Relaxed structures from a DFT study of the reaction SiH2Cl2(g) → SiHCl2* + H* (dissociative adsorption) at the two atoms of one dimer (bare Ge and bare Ge) on otherwise H-covered Ge(001)-2×1

They can include metastable forms and reference structures, such as a clean host or a free molecule. Learned potentials proposed many of the starting structures, and made any amorphous part.

A slab (Cl2Ge112H48Si), relaxed in r2SCAN+rVV10 with the first 64 atoms held:
163
Lattice="16.001 0 0 0 16.001 0 0 0 27.5" pbc="T T F"
H 2 0.829 6
H 6 0.829 6
H 10.001 0.829 6
H 14.001 0.829 6
H 2 3.171 6
H 6 3.171 6
H 10.001 3.171 6
H 14.001 3.171 6
H 2 4.829 6
H 6 4.829 6
H 10.001 4.829 6
H 14.001 4.829 6
H 2 7.171 6
H 6 7.171 6
H 10.001 7.171 6
H 14.001 7.171 6
H 2 8.83 6
H 6 8.83 6
H 10.001 8.83 6
H 14.001 8.83 6
H 2 11.172 6
H 6 11.172 6
H 10.001 11.172 6
H 14.001 11.172 6
H 2 12.83 6
H 6 12.83 6
H 10.001 12.83 6
H 14.001 12.83 6
H 2 15.172 6
H 6 15.172 6
H 10.001 15.172 6
H 14.001 15.172 6
Ge 2 2 7
Ge 6 2 7
Ge 10.001 2 7
Ge 14.001 2 7
Ge 2 6 7
Ge 6 6 7
Ge 10.001 6 7
Ge 14.001 6 7
Ge 2 10.001 7
Ge 6 10.001 7
Ge 10.001 10.001 7
Ge 14.001 10.001 7
Ge 2 14.001 7
Ge 6 14.001 7
Ge 10.001 14.001 7
Ge 14.001 14.001 7
Ge 0 2 8.414
Ge 4 2 8.414
Ge 8.001 2 8.414
Ge 12.001 2 8.414
Ge 0 6 8.414
Ge 4 6 8.414
Ge 8.001 6 8.414
Ge 12.001 6 8.414
Ge 0 10.001 8.414
Ge 4 10.001 8.414
Ge 8.001 10.001 8.414
Ge 12.001 10.001 8.414
Ge 0 14.001 8.414
Ge 4 14.001 8.414
Ge 8.001 14.001 8.414
Ge 12.001 14.001 8.414
Ge 4.034 0 9.824
Ge 7.971 0 9.823
Ge 12.036 0 9.82
Ge 15.973 0 9.82
Ge 4.029 4 9.822
Ge 7.966 4.001 9.824
Ge 12.031 4.001 9.823
Ge 15.966 4.001 9.822
Ge 4.029 8 9.823
Ge 7.972 8.001 9.823
Ge 12.041 8 9.822
Ge 15.969 8.001 9.821
Ge 4.029 12.001 9.822
Ge 7.966 12 9.824
Ge 12.03 11.999 9.823
Ge 15.966 12 9.822
Ge 2.002 0 11.149
Ge 10.005 0 11.145
Ge 1.998 4 11.148
Ge 10.005 8 11.146
Ge 1.998 12.001 11.148
Ge 9.996 3.998 11.151
Ge 1.999 8.001 11.15
Ge 9.996 12.003 11.152
Ge 6.004 0 11.324
Ge 14.007 0 11.314
Ge 5.997 3.998 11.323
Ge 13.997 4.004 11.321
Ge 6.002 8 11.318
Ge 14.008 8 11.323
Ge 5.997 12.003 11.323
Ge 13.997 11.997 11.321
Ge 2.002 2.001 12.512
Ge 10.009 1.997 12.511
Ge 1.998 5.999 12.512
Ge 10.039 6.007 12.52
Ge 1.998 10.003 12.512
Ge 10.039 9.993 12.521
Ge 2.002 14.001 12.512
Ge 10.009 14.004 12.511
Ge 6.003 2.001 12.789
Ge 14.004 1.998 12.773
Ge 5.985 6.005 12.783
Ge 13.981 6 12.785
Ge 5.985 9.996 12.783
Ge 13.982 10.001 12.785
Ge 6.003 14 12.789
Ge 14.004 14.002 12.773
Ge 0.117 2 14.068
Ge 3.882 2.001 14.075
Ge 8.129 1.998 14.071
Ge 11.894 2.004 14.067
Ge 0.103 5.996 14.055
Ge 3.871 6.004 14.086
Ge 8.106 5.963 14.077
Ge 11.892 6.102 14.121
Ge 11.893 9.9 14.121
Ge 0.103 10.006 14.055
Ge 3.871 9.998 14.086
Ge 8.105 10.038 14.078
Ge 0.117 14.001 14.068
Ge 3.882 14.001 14.075
Ge 8.129 14.003 14.072
Ge 11.894 13.996 14.067
Ge 9.105 8.001 14.989
Ge 0.75 0 15.33
Ge 3.245 0 15.334
Ge 8.768 0 15.334
Ge 11.264 0 15.328
Ge 0.743 4.004 15.327
Ge 3.238 3.998 15.337
Ge 8.811 3.984 15.335
Ge 11.304 4.031 15.306
Ge 0.715 8.001 15.309
Ge 3.2 8.001 15.333
Ge 0.743 11.998 15.327
Ge 3.238 12.003 15.337
Ge 8.81 12.017 15.335
Ge 11.304 11.97 15.306
Ge 11.512 8.001 15.736
H 0.214 -0.001 16.772
H 3.78 0.001 16.777
H 8.232 -0.001 16.777
H 11.796 0 16.772
H 0.207 4.002 16.769
H 3.769 3.995 16.782
H 8.261 3.996 16.771
H 11.801 3.992 16.763
H 0.184 8 16.753
H 3.671 8.002 16.792
H 0.206 11.998 16.769
H 3.769 12.008 16.782
H 8.26 12.004 16.772
H 11.801 12.011 16.763
H 8.369 7.993 17.078
Cl 6.082 6.312 17.45
Cl 6.089 9.68 17.466
Si 7.128 7.992 17.916
H 7.458 7.984 19.351

A slab (Cl2Ge112H48Si), relaxed in r2SCAN+rVV10 with the first 64 atoms held:
163
Lattice="16.001 0 0 0 16.001 0 0 0 27.5" pbc="T T F"
H 2 0.829 6
H 6 0.829 6
H 10.001 0.829 6
H 14.001 0.829 6
H 2 3.171 6
H 6 3.171 6
H 10.001 3.171 6
H 14.001 3.171 6
H 2 4.829 6
H 6 4.829 6
H 10.001 4.829 6
H 14.001 4.829 6
H 2 7.171 6
H 6 7.171 6
H 10.001 7.171 6
H 14.001 7.171 6
H 2 8.83 6
H 6 8.83 6
H 10.001 8.83 6
H 14.001 8.83 6
H 2 11.172 6
H 6 11.172 6
H 10.001 11.172 6
H 14.001 11.172 6
H 2 12.83 6
H 6 12.83 6
H 10.001 12.83 6
H 14.001 12.83 6
H 2 15.172 6
H 6 15.172 6
H 10.001 15.172 6
H 14.001 15.172 6
Ge 2 2 7
Ge 6 2 7
Ge 10.001 2 7
Ge 14.001 2 7
Ge 2 6 7
Ge 6 6 7
Ge 10.001 6 7
Ge 14.001 6 7
Ge 2 10.001 7
Ge 6 10.001 7
Ge 10.001 10.001 7
Ge 14.001 10.001 7
Ge 2 14.001 7
Ge 6 14.001 7
Ge 10.001 14.001 7
Ge 14.001 14.001 7
Ge 0 2 8.414
Ge 4 2 8.414
Ge 8.001 2 8.414
Ge 12.001 2 8.414
Ge 0 6 8.414
Ge 4 6 8.414
Ge 8.001 6 8.414
Ge 12.001 6 8.414
Ge 0 10.001 8.414
Ge 4 10.001 8.414
Ge 8.001 10.001 8.414
Ge 12.001 10.001 8.414
Ge 0 14.001 8.414
Ge 4 14.001 8.414
Ge 8.001 14.001 8.414
Ge 12.001 14.001 8.414
Ge 4.032 0 9.823
Ge 7.971 0 9.823
Ge 12.037 0.001 9.82
Ge 15.972 0 9.821
Ge 4.028 3.999 9.82
Ge 7.969 4 9.822
Ge 12.036 3.999 9.82
Ge 15.965 4.002 9.825
Ge 4.027 8.001 9.821
Ge 7.974 8.001 9.821
Ge 12.042 8.002 9.823
Ge 15.966 8.001 9.823
Ge 4.026 12.001 9.821
Ge 7.967 12 9.823
Ge 12.028 11.997 9.827
Ge 15.961 11.999 9.825
Ge 2.001 0 11.15
Ge 10.006 0.001 11.145
Ge 1.998 4.001 11.149
Ge 10.003 3.99 11.142
Ge 1.998 8 11.149
Ge 10.007 7.999 11.144
Ge 1.995 12.001 11.148
Ge 9.992 11.995 11.158
Ge 6.002 0.003 11.319
Ge 14.005 0.001 11.319
Ge 5.997 3.996 11.315
Ge 13.998 4.009 11.33
Ge 6.001 8.002 11.311
Ge 14.006 8.001 11.332
Ge 5.996 12.006 11.316
Ge 13.995 11.991 11.332
Ge 2.001 2.001 12.512
Ge 10.007 1.998 12.512
Ge 2.001 6.001 12.513
Ge 10.052 5.997 12.501
Ge 1.994 10.001 12.51
Ge 10.037 9.984 12.534
Ge 2 14.001 12.512
Ge 10.01 14.004 12.506
Ge 6.003 2.002 12.785
Ge 14.002 2.001 12.78
Ge 5.987 6.003 12.766
Ge 13.981 6.006 12.803
Ge 5.984 10 12.771
Ge 13.978 9.994 12.805
Ge 5.999 14.004 12.781
Ge 14.003 14.002 12.779
Ge 8.116 5.964 14.029
Ge 0.118 2.002 14.071
Ge 3.883 2.001 14.072
Ge 8.124 2.007 14.071
Ge 11.888 2.009 14.072
Ge 0.114 6.001 14.066
Ge 3.882 6 14.077
Ge 11.88 6.104 14.131
Ge 11.879 9.895 14.145
Ge 0.111 10 14.068
Ge 3.874 10.001 14.073
Ge 8.09 10.04 14.085
Ge 0.118 14.001 14.072
Ge 3.882 14.002 14.072
Ge 8.124 14.017 14.056
Ge 11.89 13.998 14.07
Ge 9.078 7.992 14.987
Ge 0.752 0.001 15.331
Ge 3.248 0.002 15.333
Ge 8.761 0.006 15.331
Ge 11.257 0.003 15.329
Ge 0.752 4.004 15.331
Ge 3.248 3.999 15.336
Ge 8.792 4.003 15.328
Ge 11.287 4.034 15.314
Ge 0.746 8 15.329
Ge 3.24 8 15.332
Ge 0.75 11.998 15.332
Ge 3.246 12.003 15.334
Ge 8.797 12.034 15.321
Ge 11.291 11.975 15.315
Ge 11.471 7.994 15.76
H 5.968 9.906 16.495
H 0.219 0 16.774
H 3.785 0.001 16.774
H 11.786 0 16.774
H 0.218 4.002 16.774
H 3.787 4.002 16.777
H 8.219 4.042 16.755
H 11.782 3.993 16.771
H 0.217 7.999 16.773
H 3.769 8.003 16.777
H 0.219 12 16.776
H 3.788 11.995 16.775
H 8.228 12.041 16.752
H 11.776 12.021 16.776
H 8.22 15.997 16.772
Cl 7.012 7.377 17.394
Si 6.556 9.356 17.73
H 7.804 10.022 18.137
Cl 5.196 9.498 19.237

A slab (Cl2Ge112H48Si), relaxed in r2SCAN+rVV10 with the first 64 atoms held:
163
Lattice="16.001 0 0 0 16.001 0 0 0 27.5" pbc="T T F"
H 2 0.829 6
H 6 0.829 6
H 10.001 0.829 6
H 14.001 0.829 6
H 2 3.171 6
H 6 3.171 6
H 10.001 3.171 6
H 14.001 3.171 6
H 2 4.829 6
H 6 4.829 6
H 10.001 4.829 6
H 14.001 4.829 6
H 2 7.171 6
H 6 7.171 6
H 10.001 7.171 6
H 14.001 7.171 6
H 2 8.83 6
H 6 8.83 6
H 10.001 8.83 6
H 14.001 8.83 6
H 2 11.172 6
H 6 11.172 6
H 10.001 11.172 6
H 14.001 11.172 6
H 2 12.83 6
H 6 12.83 6
H 10.001 12.83 6
H 14.001 12.83 6
H 2 15.172 6
H 6 15.172 6
H 10.001 15.172 6
H 14.001 15.172 6
Ge 2 2 7
Ge 6 2 7
Ge 10.001 2 7
Ge 14.001 2 7
Ge 2 6 7
Ge 6 6 7
Ge 10.001 6 7
Ge 14.001 6 7
Ge 2 10.001 7
Ge 6 10.001 7
Ge 10.001 10.001 7
Ge 14.001 10.001 7
Ge 2 14.001 7
Ge 6 14.001 7
Ge 10.001 14.001 7
Ge 14.001 14.001 7
Ge 0 2 8.414
Ge 4 2 8.414
Ge 8.001 2 8.414
Ge 12.001 2 8.414
Ge 0 6 8.414
Ge 4 6 8.414
Ge 8.001 6 8.414
Ge 12.001 6 8.414
Ge 0 10.001 8.414
Ge 4 10.001 8.414
Ge 8.001 10.001 8.414
Ge 12.001 10.001 8.414
Ge 0 14.001 8.414
Ge 4 14.001 8.414
Ge 8.001 14.001 8.414
Ge 12.001 14.001 8.414
Ge 4.032 0 9.823
Ge 7.971 0 9.823
Ge 12.035 0 9.822
Ge 15.971 0 9.821
Ge 4.027 4 9.821
Ge 7.968 4.001 9.822
Ge 12.031 4.002 9.825
Ge 15.964 4.001 9.824
Ge 4.028 8 9.821
Ge 7.974 8.001 9.82
Ge 12.042 8 9.823
Ge 15.967 8.001 9.822
Ge 4.027 12.001 9.821
Ge 7.969 12 9.822
Ge 12.035 12 9.823
Ge 15.965 12 9.825
Ge 2.001 0 11.149
Ge 10.004 0.002 11.148
Ge 1.996 4 11.149
Ge 1.998 8 11.149
Ge 10.007 8.001 11.145
Ge 1.997 12 11.149
Ge 10.002 12.005 11.148
Ge 9.996 4 11.153
Ge 6.003 0.001 11.321
Ge 14.004 0 11.319
Ge 5.997 3.993 11.315
Ge 13.998 4.008 11.329
Ge 6.002 7.999 11.31
Ge 14.007 8 11.33
Ge 5.997 12.006 11.314
Ge 13.999 11.991 11.33
Ge 2 2 12.512
Ge 10.006 1.999 12.514
Ge 1.996 6 12.512
Ge 10.038 6.009 12.522
Ge 1.999 10 12.512
Ge 10.046 9.998 12.512
Ge 2 14 12.512
Ge 10.007 14.003 12.512
Ge 6.002 2 12.787
Ge 14.001 2 12.78
Ge 5.986 6 12.768
Ge 13.982 6.005 12.8
Ge 5.986 9.999 12.765
Ge 13.982 9.995 12.802
Ge 5.999 14.001 12.783
Ge 14.002 14 12.779
Ge 8.11 10.033 14.044
Ge 0.118 2.001 14.071
Ge 3.882 2 14.072
Ge 8.124 2 14.073
Ge 11.889 2.007 14.074
Ge 0.113 6.002 14.069
Ge 3.878 5.999 14.072
Ge 8.099 5.958 14.065
Ge 11.883 6.102 14.13
Ge 11.883 9.89 14.133
Ge 0.115 9.998 14.069
Ge 3.881 10.001 14.073
Ge 0.118 14 14.071
Ge 3.882 14.001 14.072
Ge 8.121 14.005 14.068
Ge 11.889 13.995 14.072
Ge 9.065 7.996 15.004
Ge 0.752 0 15.332
Ge 3.247 0 15.333
Ge 8.762 -0.001 15.335
Ge 11.258 0 15.331
Ge 0.751 4.003 15.331
Ge 3.246 3.999 15.333
Ge 8.795 3.988 15.339
Ge 11.29 4.032 15.316
Ge 0.753 8 15.333
Ge 3.25 7.999 15.333
Ge 0.752 11.998 15.331
Ge 3.247 12.002 15.333
Ge 8.792 12.008 15.319
Ge 11.29 11.968 15.31
Ge 11.482 7.992 15.749
H 0.219 -0.001 16.775
H 3.785 0 16.775
H 11.787 -0.001 16.777
H 0.219 3.999 16.775
H 3.786 4.002 16.774
H 8.23 4.012 16.77
H 11.788 3.992 16.772
H 0.223 8 16.777
H 3.793 8 16.773
H 0.22 12 16.775
H 3.786 12.001 16.775
H 8.218 11.978 16.753
H 11.778 12.012 16.771
H 8.224 15.995 16.777
Cl 7.685 8.202 17.535
H 9.924 10.012 17.642
Si 9.005 9.392 18.609
H 8.176 10.348 19.36
Cl 10.044 8.225 19.903
